Relaxed structures: I-42d CdGeAs2(100) on P63mc AlN(0001)B

1 cell of CdGeAs2(100) on 8 of AlN(0001)B, with [010] along [11-20]; the film is strained by +4.1% and −4.6% in the plane and +0.6% along its normal. The learned potential PET-MAD placed the film on the substrate, for up to three pairs of terminations. DFT then relaxed up to 6 Å on each side of the interface, with the rest of the substrate held and the rest of the film rigid, and the same atoms of each slab alone.

The interface (72 Al, 32 As, 16 Cd, 16 Ge and 72 N atoms), relaxed in r2SCAN+rVV10:
208
Lattice="6.2031 0 0 0 10.7442 0 0 0 60.48" pbc="T T F"
Al 1.517 0.88 7.299
Al 4.677 0.877 7.297
Al 3.097 3.615 7.298
Al 1.576 6.249 7.297
Al 4.619 6.252 7.299
Al 6.199 8.987 7.298
N 3.099 1.79 7.52
N 6.2 7.162 7.52
N 6.198 1.747 7.552
N 1.583 4.497 7.552
N 4.606 4.501 7.554
N 3.096 7.119 7.552
N 1.505 9.873 7.554
N 4.684 9.869 7.552
Al 6.202 1.835 9.408
Al 1.512 4.454 9.408
Al 4.692 4.454 9.408
Al 3.101 7.207 9.408
Al 1.59 9.826 9.408
Al 4.613 9.826 9.408
Al 3.101 1.791 9.531
Al 0 7.164 9.531
N 1.55 0.896 10.021
N 4.652 0.895 10.022
N 3.101 3.581 10.021
N 1.55 6.267 10.022
N 4.652 6.268 10.021
N 6.202 8.953 10.021
N 0.001 3.58 10.068
N 3.102 8.952 10.068
Al 1.551 0.895 11.932
Al 4.652 0.895 11.932
Al 0 3.581 11.932
Al 3.102 3.581 11.932
Al 1.551 6.267 11.932
Al 4.652 6.267 11.932
Al 0 8.954 11.932
Al 3.102 8.954 11.932
N 0 1.791 12.52
N 3.102 1.791 12.52
N 1.551 4.477 12.52
N 4.652 4.477 12.52
N 0 7.163 12.52
N 3.102 7.163 12.52
N 1.551 9.849 12.52
N 4.652 9.849 12.52
Al 0 1.791 14.418
Al 3.102 1.791 14.418
Al 1.551 4.477 14.418
Al 4.652 4.477 14.418
Al 0 7.163 14.418
Al 3.102 7.163 14.418
Al 1.551 9.849 14.418
Al 4.652 9.849 14.418
N 1.551 0.895 15.006
N 4.652 0.895 15.006
N 0 3.581 15.006
N 3.102 3.581 15.006
N 1.551 6.267 15.006
N 4.652 6.267 15.006
N 0 8.954 15.006
N 3.102 8.954 15.006
Al 1.551 0.895 16.904
Al 4.652 0.895 16.904
Al 0 3.581 16.904
Al 3.102 3.581 16.904
Al 1.551 6.267 16.904
Al 4.652 6.267 16.904
Al 0 8.954 16.904
Al 3.102 8.954 16.904
N 0 1.791 17.492
N 3.102 1.791 17.492
N 1.551 4.477 17.492
N 4.652 4.477 17.492
N 0 7.163 17.492
N 3.102 7.163 17.492
N 1.551 9.849 17.492
N 4.652 9.849 17.492
Al 0 1.791 19.39
Al 3.102 1.791 19.39
Al 1.551 4.477 19.39
Al 4.652 4.477 19.39
Al 0 7.163 19.39
Al 3.102 7.163 19.39
Al 1.551 9.849 19.39
Al 4.652 9.849 19.39
N 1.551 0.895 19.978
N 4.652 0.895 19.978
N 0 3.581 19.978
N 3.102 3.581 19.978
N 1.551 6.267 19.978
N 4.652 6.267 19.978
N 0 8.954 19.978
N 3.102 8.954 19.978
Al 1.551 0.895 21.876
Al 4.652 0.895 21.876
Al 0 3.581 21.876
Al 3.102 3.581 21.876
Al 1.551 6.267 21.876
Al 4.652 6.267 21.876
Al 0 8.954 21.876
Al 3.102 8.954 21.876
N 0 1.791 22.464
N 3.102 1.791 22.464
N 1.551 4.477 22.464
N 4.652 4.477 22.464
N 0 7.163 22.464
N 3.102 7.163 22.464
N 1.551 9.849 22.464
N 4.652 9.849 22.464
Al 1.552 4.461 24.331
Al 1.549 9.836 24.347
Al 0.003 1.781 24.377
Al 3.107 1.78 24.371
Al 4.653 4.508 24.357
Al 3.104 7.153 24.373
Al 6.196 7.157 24.375
Al 4.649 9.88 24.352
N 3.111 3.579 24.904
N 6.196 3.585 24.894
N 1.547 6.232 24.946
N 3.118 8.961 24.935
N 6.179 8.969 24.929
N 1.558 0.861 24.951
N 4.655 0.912 25.047
N 4.651 6.297 25.007
Al 1.562 0.753 26.846
Al 3.157 3.609 26.771
Al 6.164 3.615 26.761
Al 1.545 6.117 26.837
Al 3.11 8.952 26.804
Al 6.177 8.972 26.802
Al 4.666 1.026 27.002
Al 4.652 6.339 26.97
N 4.658 4.513 27.348
N 0.136 1.861 27.444
N 1.555 4.316 27.447
N 0.104 7.223 27.45
N 2.999 1.838 27.498
N 2.988 7.182 27.469
N 1.538 9.703 27.455
N 4.637 9.904 27.511
Al 1.577 2.683 28.562
Al 1.568 7.939 28.633
Ge 4.537 10.031 29.425
Cd 4.644 4.686 29.581
As 5.918 0.995 30.437
As 0.228 6.317 30.479
As 2.841 8.843 30.517
As 2.709 3.365 30.738
Ge 4.395 2.038 32.039
Cd 4.489 7.327 31.998
Ge 1.226 4.837 32.074
Cd 1.228 10.271 32.102
As 5.922 3.424 33.374
As 3.055 0.75 33.575
As 2.686 6.102 33.557
As 5.936 8.791 33.709
Cd 1.32 2.085 35.047
Cd 4.421 4.797 35.048
Ge 1.317 7.48 35.046
Ge 4.42 10.154 35.051
As 2.87 8.814 36.378
As 6.168 6.129 36.547
As 5.778 0.759 36.55
As 2.867 3.446 36.719
Ge 4.419 2.108 38.044
Ge 1.318 4.782 38.049
Cd 4.421 7.457 38.045
Cd 1.319 10.169 38.046
As 5.972 3.442 39.376
As 3.067 0.757 39.545
As 2.677 6.131 39.548
As 5.968 8.818 39.717
Cd 1.32 2.085 41.043
Cd 4.421 4.797 41.044
Ge 1.317 7.48 41.042
Ge 4.42 10.154 41.047
As 2.87 8.814 42.374
As 5.778 0.759 42.546
As 6.168 6.129 42.543
As 2.867 3.446 42.715
Ge 4.419 2.108 44.04
Ge 1.318 4.782 44.045
Cd 4.421 7.457 44.041
Cd 1.319 10.169 44.042
As 5.972 3.442 45.372
As 3.067 0.757 45.541
As 2.677 6.131 45.544
As 5.968 8.818 45.713
Cd 1.32 2.085 47.039
Cd 4.421 4.797 47.04
Ge 1.317 7.48 47.038
Ge 4.42 10.154 47.043
As 6.11 6.142 48.448
As 2.896 8.805 48.394
As 5.787 0.764 48.605
As 2.862 3.454 48.681
Ge 1.263 4.816 49.919
Ge 4.351 2.124 50.113
Cd 4.551 7.547 50.096
Cd 1.506 10.308 50.069
As 5.75 3.798 51.404
As 2.276 6.484 51.419
As 0.452 8.182 51.642
As 3.358 0.588 51.721
Cd 1.408 2.154 51.935
Ge 0.567 6.362 53.202

The strained slab of I-42d CdGeAs2(100) alone (32 As, 16 Cd and 16 Ge atoms), relaxed in r2SCAN+rVV10:
64
Lattice="6.2031 0 0 0 10.7442 0 0 0 38.4" pbc="T T F"
Ge 3.54 0.576 7.087
Cd 4.495 4.726 8.298
As 0.25 6.279 8.519
As 3.55 9.396 8.539
As 5.337 0.357 8.797
As 2.631 3.095 8.852
Ge 1.22 4.745 10.147
Cd 1.471 10.043 10.139
Cd 4.597 7.292 10.194
Ge 4.34 2.044 10.313
As 5.94 3.399 11.561
As 2.661 6.103 11.643
As 3.003 0.726 11.794
As 5.991 8.814 11.851
Cd 1.308 2.066 13.204
Cd 4.409 4.778 13.205
Ge 1.305 7.461 13.203
Ge 4.408 10.135 13.208
As 2.858 8.795 14.535
As 5.766 0.74 14.707
As 6.157 6.11 14.704
As 2.855 3.427 14.876
Ge 4.407 2.089 16.201
Ge 1.307 4.763 16.206
Cd 4.41 7.438 16.202
Cd 1.308 10.15 16.203
As 5.96 3.423 17.533
As 3.055 0.738 17.702
As 2.665 6.112 17.706
As 5.957 8.799 17.874
Cd 1.308 2.066 19.2
Cd 4.409 4.778 19.201
Ge 1.305 7.461 19.199
Ge 4.408 10.135 19.204
As 2.858 8.795 20.531
As 5.766 0.74 20.704
As 6.157 6.11 20.7
As 2.855 3.427 20.872
Ge 4.407 2.089 22.197
Ge 1.307 4.763 22.202
Cd 4.41 7.438 22.198
Cd 1.308 10.15 22.199
As 5.96 3.423 23.529
As 3.055 0.738 23.698
As 2.665 6.112 23.701
As 5.957 8.799 23.87
Cd 1.308 2.066 25.196
Cd 4.409 4.778 25.197
Ge 1.305 7.461 25.195
Ge 4.408 10.135 25.2
As 6.099 6.123 26.605
As 2.884 8.786 26.551
As 5.776 0.745 26.762
As 2.85 3.435 26.838
Ge 1.251 4.797 28.076
Cd 1.494 10.289 28.227
Ge 4.34 2.105 28.27
Cd 4.539 7.529 28.253
As 5.738 3.779 29.561
As 2.264 6.466 29.576
As 0.441 8.163 29.799
As 3.346 0.569 29.878
Cd 1.396 2.135 30.092
Ge 0.556 6.343 31.359

The interface (72 Al, 32 As, 16 Cd, 16 Ge and 72 N atoms), relaxed in r2SCAN+rVV10:
208
Lattice="6.2031 0 0 0 10.7442 0 0 0 60.48" pbc="T T F"
N 3.1 5.369 7.043
N 6.202 10.741 7.043
Al 1.361 0.788 8.127
Al 4.839 0.787 8.126
Al 3.099 3.798 8.127
Al 1.738 6.159 8.126
Al 4.463 6.16 8.127
Al 6.201 9.17 8.127
N 3.099 1.789 8.491
N 6.2 7.161 8.491
Al 6.2 3.582 8.753
Al 3.099 8.954 8.753
N 6.2 1.818 8.96
N 1.525 4.463 8.961
N 4.672 4.463 8.962
N 3.099 7.19 8.96
N 1.571 9.835 8.962
N 4.627 9.835 8.961
Al 3.1 1.791 10.602
Al 6.201 7.163 10.602
Al 6.202 1.767 10.826
Al 1.572 4.49 10.828
Al 4.63 4.489 10.828
Al 3.1 7.139 10.826
Al 1.529 9.861 10.828
Al 4.673 9.862 10.828
N 1.576 0.911 11.352
N 4.624 0.911 11.352
N 3.1 3.551 11.352
N 6.202 3.581 11.369
N 1.522 6.284 11.352
N 4.677 6.283 11.352
N 6.202 8.923 11.352
N 3.101 8.953 11.369
Al 1.551 0.895 13.255
Al 4.652 0.895 13.255
Al 0 3.581 13.255
Al 3.102 3.581 13.255
Al 1.551 6.267 13.255
Al 4.652 6.267 13.255
Al 0 8.954 13.255
Al 3.102 8.954 13.255
N 0 1.791 13.843
N 3.102 1.791 13.843
N 1.551 4.477 13.843
N 4.652 4.477 13.843
N 0 7.163 13.843
N 3.102 7.163 13.843
N 1.551 9.849 13.843
N 4.652 9.849 13.843
Al 0 1.791 15.741
Al 3.102 1.791 15.741
Al 1.551 4.477 15.741
Al 4.652 4.477 15.741
Al 0 7.163 15.741
Al 3.102 7.163 15.741
Al 1.551 9.849 15.741
Al 4.652 9.849 15.741
N 1.551 0.895 16.329
N 4.652 0.895 16.329
N 0 3.581 16.329
N 3.102 3.581 16.329
N 1.551 6.267 16.329
N 4.652 6.267 16.329
N 0 8.954 16.329
N 3.102 8.954 16.329
Al 1.551 0.895 18.227
Al 4.652 0.895 18.227
Al 0 3.581 18.227
Al 3.102 3.581 18.227
Al 1.551 6.267 18.227
Al 4.652 6.267 18.227
Al 0 8.954 18.227
Al 3.102 8.954 18.227
N 0 1.791 18.815
N 3.102 1.791 18.815
N 1.551 4.477 18.815
N 4.652 4.477 18.815
N 0 7.163 18.815
N 3.102 7.163 18.815
N 1.551 9.849 18.815
N 4.652 9.849 18.815
Al 0 1.791 20.712
Al 3.102 1.791 20.712
Al 1.551 4.477 20.712
Al 4.652 4.477 20.712
Al 0 7.163 20.712
Al 3.102 7.163 20.712
Al 1.551 9.849 20.712
Al 4.652 9.849 20.712
N 1.551 0.895 21.301
N 4.652 0.895 21.301
N 0 3.581 21.301
N 3.102 3.581 21.301
N 1.551 6.267 21.301
N 4.652 6.267 21.301
N 0 8.954 21.301
N 3.102 8.954 21.301
Al 1.551 0.895 23.198
Al 4.652 0.895 23.198
Al 0 3.581 23.198
Al 3.102 3.581 23.198
Al 1.551 6.267 23.198
Al 4.652 6.267 23.198
Al 0 8.954 23.198
Al 3.102 8.954 23.198
N 3.105 1.793 23.794
N 6.202 1.791 23.78
N 1.552 4.482 23.781
N 4.652 4.473 23.777
N 0.006 7.165 23.795
N 3.094 7.166 23.796
N 1.55 9.844 23.794
N 4.65 9.848 23.798
Al 0.02 1.779 25.666
Al 3.099 1.793 25.696
Al 1.559 4.495 25.667
Al 4.647 4.495 25.668
Al 3.097 7.165 25.7
Al 6.192 7.164 25.699
Al 1.545 9.844 25.694
Al 4.642 9.843 25.695
N 1.556 0.884 26.232
N 0.018 3.591 26.228
N 4.644 6.273 26.209
N 4.671 0.89 26.279
N 3.088 3.603 26.26
N 1.542 6.259 26.321
N 3.099 8.956 26.32
N 6.182 8.96 26.301
Al 1.625 0.875 28.125
Al 6.118 3.626 28.091
Al 4.64 6.234 28.1
Al 4.629 1.016 28.161
Al 3.239 3.549 28.159
Al 0.066 8.887 28.2
Al 2.982 8.867 28.241
Al 1.53 6.37 28.25
N 0.07 1.855 28.593
N 3.084 1.833 28.657
N 4.674 4.503 28.665
N 6.141 7.134 28.726
N 1.513 9.861 28.718
N 3.126 7.092 28.753
As 4.581 9.876 29.789
As 0.376 1.932 30.472
Ge 1.401 4.175 30.716
Cd 4.604 7.136 30.741
Cd 1.307 9.807 30.968
Ge 4.388 1.259 31.261
As 2.904 2.894 32.307
As 6.156 5.532 32.267
As 2.816 8.142 32.543
As 5.796 0.014 32.827
Ge 1.288 6.769 33.911
Cd 1.423 1.508 34.025
Cd 4.541 4.196 33.953
Ge 4.344 9.346 34.033
As 5.934 8.076 35.308
As 3.03 0.017 35.477
As 2.639 5.387 35.48
As 5.931 2.7 35.649
Ge 4.383 1.365 36.979
Ge 1.28 4.038 36.974
Cd 4.384 6.721 36.976
Cd 1.282 9.434 36.974
As 2.833 2.704 38.306
As 5.741 0.015 38.478
As 6.131 5.389 38.475
As 2.829 8.072 38.647
Cd 1.282 1.349 39.974
Cd 4.384 4.061 39.972
Ge 1.281 6.737 39.977
Ge 4.381 9.41 39.972
As 5.934 8.076 41.304
As 3.03 0.017 41.473
As 2.639 5.387 41.476
As 5.931 2.7 41.645
Ge 4.383 1.365 42.975
Ge 1.28 4.038 42.97
Cd 4.384 6.721 42.972
Cd 1.282 9.434 42.97
As 2.833 2.704 44.302
As 5.741 0.015 44.474
As 6.131 5.389 44.471
As 2.829 8.072 44.643
Cd 1.282 1.349 45.97
Cd 4.384 4.061 45.968
Ge 1.281 6.737 45.973
Ge 4.381 9.41 45.968
As 5.934 8.076 47.299
As 3.03 0.017 47.469
As 2.639 5.387 47.472
As 5.931 2.7 47.641
Cd 1.122 9.541 48.886
Ge 4.444 1.361 48.995
Ge 1.273 4.018 48.968
Cd 4.54 6.589 49.013
As 2.822 2.658 50.306
As 2.674 8.012 50.27
As 0.059 5.275 50.648
As 5.639 10.719 50.613
Cd 1.86 0.521 51.568
Cd 3.966 4.55 51.709
Ge 3.857 9.475 51.812
Ge 1.288 6.973 51.984
As 5.054 7.938 53.331
As 3.25 6.271 53.531

The strained slab of I-42d CdGeAs2(100) alone (32 As, 16 Cd and 16 Ge atoms), relaxed in r2SCAN+rVV10:
64
Lattice="6.2031 0 0 0 10.7442 0 0 0 38.4" pbc="T T F"
As 1.694 8.542 7.148
As 6.023 10.171 7.375
Ge 3.653 9.231 8.703
Ge 1.048 1.037 8.841
Cd 3.06 2.8 9.047
Cd 0.935 6.838 8.954
As 5.487 2.281 10.059
As 4.873 7.567 10.068
As 2.096 4.939 10.345
As 2.248 10.334 10.374
Ge 0.489 3.652 11.684
Ge 3.644 6.28 11.703
Cd 0.41 8.894 11.654
Cd 3.819 1.095 11.775
As 5.192 4.98 13.03
As 1.897 2.291 13.203
As 2.287 7.666 13.199
As 5.189 10.348 13.371
Ge 0.538 0.943 14.696
Cd 3.642 3.626 14.698
Cd 0.54 6.338 14.697
Ge 3.641 9.013 14.701
As 2.091 10.352 16.028
As 5.389 2.294 16.197
As 4.999 7.663 16.201
As 2.087 4.976 16.369
Cd 3.642 0.966 17.695
Ge 0.539 3.641 17.699
Ge 3.639 6.315 17.694
Cd 0.54 8.998 17.696
As 5.192 4.98 19.026
As 1.897 2.291 19.198
As 2.287 7.666 19.195
As 5.189 10.348 19.367
Ge 0.538 0.943 20.692
Cd 3.642 3.626 20.694
Cd 0.54 6.338 20.693
Ge 3.641 9.013 20.697
As 2.091 10.352 22.024
As 5.389 2.294 22.193
As 4.999 7.663 22.197
As 2.087 4.976 22.365
Cd 3.642 0.966 23.691
Ge 0.539 3.641 23.695
Ge 3.639 6.315 23.69
Cd 0.54 8.998 23.692
As 5.192 4.98 25.022
As 1.897 2.291 25.195
As 2.287 7.666 25.191
As 5.189 10.348 25.363
Cd 0.38 6.446 26.609
Ge 0.53 0.922 26.69
Cd 3.798 3.493 26.735
Ge 3.701 9.01 26.717
As 1.932 4.917 27.993
As 2.08 10.306 28.028
As 4.897 7.623 28.335
As 5.52 2.18 28.37
Cd 1.118 8.17 29.291
Cd 3.224 1.454 29.432
Ge 3.115 6.379 29.534
Ge 0.546 3.877 29.707
As 4.312 4.842 31.053
As 2.508 3.175 31.254

The interface (72 Al, 32 As, 16 Cd, 16 Ge and 72 N atoms), relaxed in r2SCAN+rVV10:
208
Lattice="6.2031 0 0 0 10.7442 0 0 0 60.48" pbc="T T F"
Al 1.517 0.88 7.368
Al 4.677 0.877 7.366
Al 3.097 3.615 7.366
Al 1.576 6.249 7.366
Al 4.619 6.252 7.368
Al 6.199 8.987 7.366
N 6.198 1.747 7.62
N 3.099 1.79 7.588
N 1.583 4.497 7.621
N 4.606 4.501 7.622
N 3.096 7.119 7.62
N 6.2 7.162 7.588
N 1.505 9.873 7.622
N 4.684 9.869 7.621
Al 6.202 1.835 9.477
Al 1.512 4.454 9.477
Al 4.692 4.454 9.477
Al 3.101 7.207 9.477
Al 1.59 9.826 9.477
Al 4.613 9.826 9.477
Al 3.101 1.791 9.599
Al 0 7.164 9.599
N 1.55 0.896 10.09
N 4.652 0.895 10.09
N 0.001 3.58 10.137
N 3.101 3.581 10.09
N 1.55 6.267 10.09
N 4.652 6.268 10.09
N 3.102 8.952 10.137
N 6.202 8.953 10.09
Al 1.551 0.895 12.001
Al 4.652 0.895 12.001
Al 0 3.581 12.001
Al 3.102 3.581 12.001
Al 1.551 6.267 12.001
Al 4.652 6.267 12.001
Al 0 8.954 12.001
Al 3.102 8.954 12.001
N 0 1.791 12.589
N 3.102 1.791 12.589
N 1.551 4.477 12.589
N 4.652 4.477 12.589
N 0 7.163 12.589
N 3.102 7.163 12.589
N 1.551 9.849 12.589
N 4.652 9.849 12.589
Al 0 1.791 14.487
Al 3.102 1.791 14.487
Al 1.551 4.477 14.487
Al 4.652 4.477 14.487
Al 0 7.163 14.487
Al 3.102 7.163 14.487
Al 1.551 9.849 14.487
Al 4.652 9.849 14.487
N 1.551 0.895 15.075
N 4.652 0.895 15.075
N 0 3.581 15.075
N 3.102 3.581 15.075
N 1.551 6.267 15.075
N 4.652 6.267 15.075
N 0 8.954 15.075
N 3.102 8.954 15.075
Al 1.551 0.895 16.972
Al 4.652 0.895 16.972
Al 0 3.581 16.972
Al 3.102 3.581 16.972
Al 1.551 6.267 16.972
Al 4.652 6.267 16.972
Al 0 8.954 16.972
Al 3.102 8.954 16.972
N 0 1.791 17.561
N 3.102 1.791 17.561
N 1.551 4.477 17.561
N 4.652 4.477 17.561
N 0 7.163 17.561
N 3.102 7.163 17.561
N 1.551 9.849 17.561
N 4.652 9.849 17.561
Al 0 1.791 19.458
Al 3.102 1.791 19.458
Al 1.551 4.477 19.458
Al 4.652 4.477 19.458
Al 0 7.163 19.458
Al 3.102 7.163 19.458
Al 1.551 9.849 19.458
Al 4.652 9.849 19.458
N 1.551 0.895 20.047
N 4.652 0.895 20.047
N 0 3.581 20.047
N 3.102 3.581 20.047
N 1.551 6.267 20.047
N 4.652 6.267 20.047
N 0 8.954 20.047
N 3.102 8.954 20.047
Al 1.551 0.895 21.944
Al 4.652 0.895 21.944
Al 0 3.581 21.944
Al 3.102 3.581 21.944
Al 1.551 6.267 21.944
Al 4.652 6.267 21.944
Al 0 8.954 21.944
Al 3.102 8.954 21.944
N 0 1.791 22.533
N 3.102 1.791 22.533
N 1.551 4.477 22.533
N 4.652 4.477 22.533
N 0 7.163 22.533
N 3.102 7.163 22.533
N 1.551 9.849 22.533
N 4.652 9.849 22.533
Al 3.096 1.785 24.438
Al 6.194 1.779 24.443
Al 1.552 4.474 24.412
Al 4.646 4.496 24.423
Al 0.004 7.141 24.428
Al 1.566 9.834 24.406
Al 4.627 9.884 24.417
Al 3.109 7.155 24.453
N 6.183 8.963 24.916
N 1.547 0.856 25.012
N 3.099 3.582 24.979
N 6.198 3.588 24.959
N 4.637 0.913 25.101
N 1.557 6.247 25.073
N 4.661 6.286 25.067
N 3.115 8.951 25.062
Al 6.139 8.979 26.731
Al 6.147 3.607 26.822
Al 1.528 0.759 26.897
Al 3.133 3.612 26.856
Al 1.531 6.172 27
Al 4.708 6.279 27.011
Al 3.098 8.958 26.978
Al 4.623 1.02 27.072
N 4.646 4.478 27.43
N 0.085 1.853 27.485
N 0.053 7.263 27.511
N 1.483 9.705 27.514
N 4.67 9.913 27.528
N 2.961 1.846 27.558
N 1.534 4.327 27.553
N 3.103 7.147 27.554
Al 1.5 2.629 28.615
Al 0.868 8.355 28.909
As 2.813 6.977 29.548
As 5.338 10.032 29.456
Cd 4.932 4.51 29.731
Ge 0.811 1.294 30.664
Ge 3.655 8.933 30.809
Cd 0.36 6.037 31.148
As 5.373 2.452 32.013
As 2.121 10.451 31.958
As 2.364 4.756 32.255
As 5.065 7.8 32.417
Cd 3.803 1.046 33.643
Ge 0.622 3.647 33.63
Ge 3.681 6.253 33.693
Cd 0.731 9.115 33.75
As 5.272 4.981 35.007
As 1.977 2.292 35.179
As 2.368 7.666 35.176
As 5.269 10.349 35.348
Ge 0.618 0.943 36.673
Cd 3.722 3.626 36.675
Cd 0.62 6.338 36.674
Ge 3.721 9.013 36.678
As 2.171 10.353 38.005
As 5.469 2.294 38.174
As 5.079 7.664 38.178
As 2.167 4.977 38.346
Cd 3.722 0.966 39.672
Ge 0.619 3.641 39.676
Ge 3.719 6.315 39.671
Cd 0.62 8.998 39.673
As 5.272 4.981 41.003
As 1.977 2.292 41.175
As 2.368 7.666 41.172
As 5.269 10.349 41.344
Ge 0.618 0.943 42.669
Cd 3.722 3.626 42.671
Cd 0.62 6.338 42.67
Ge 3.721 9.013 42.674
As 2.171 10.353 44.001
As 5.469 2.294 44.17
As 5.079 7.664 44.173
As 2.167 4.977 44.342
Cd 3.722 0.966 45.668
Ge 0.619 3.641 45.672
Ge 3.719 6.315 45.667
Cd 0.62 8.998 45.669
As 5.272 4.981 46.999
As 1.977 2.292 47.171
As 2.368 7.666 47.168
As 5.269 10.349 47.34
Cd 0.46 6.446 48.586
Ge 0.61 0.923 48.667
Cd 3.878 3.493 48.712
Ge 3.781 9.01 48.694
As 2.012 4.917 49.97
As 2.16 10.306 50.005
As 5.6 2.18 50.347
As 4.977 7.624 50.312
Cd 1.198 8.17 51.267
Cd 3.304 1.454 51.409
Ge 3.195 6.38 51.511
Ge 0.626 3.878 51.684
As 4.392 4.842 53.03
As 2.588 3.176 53.231
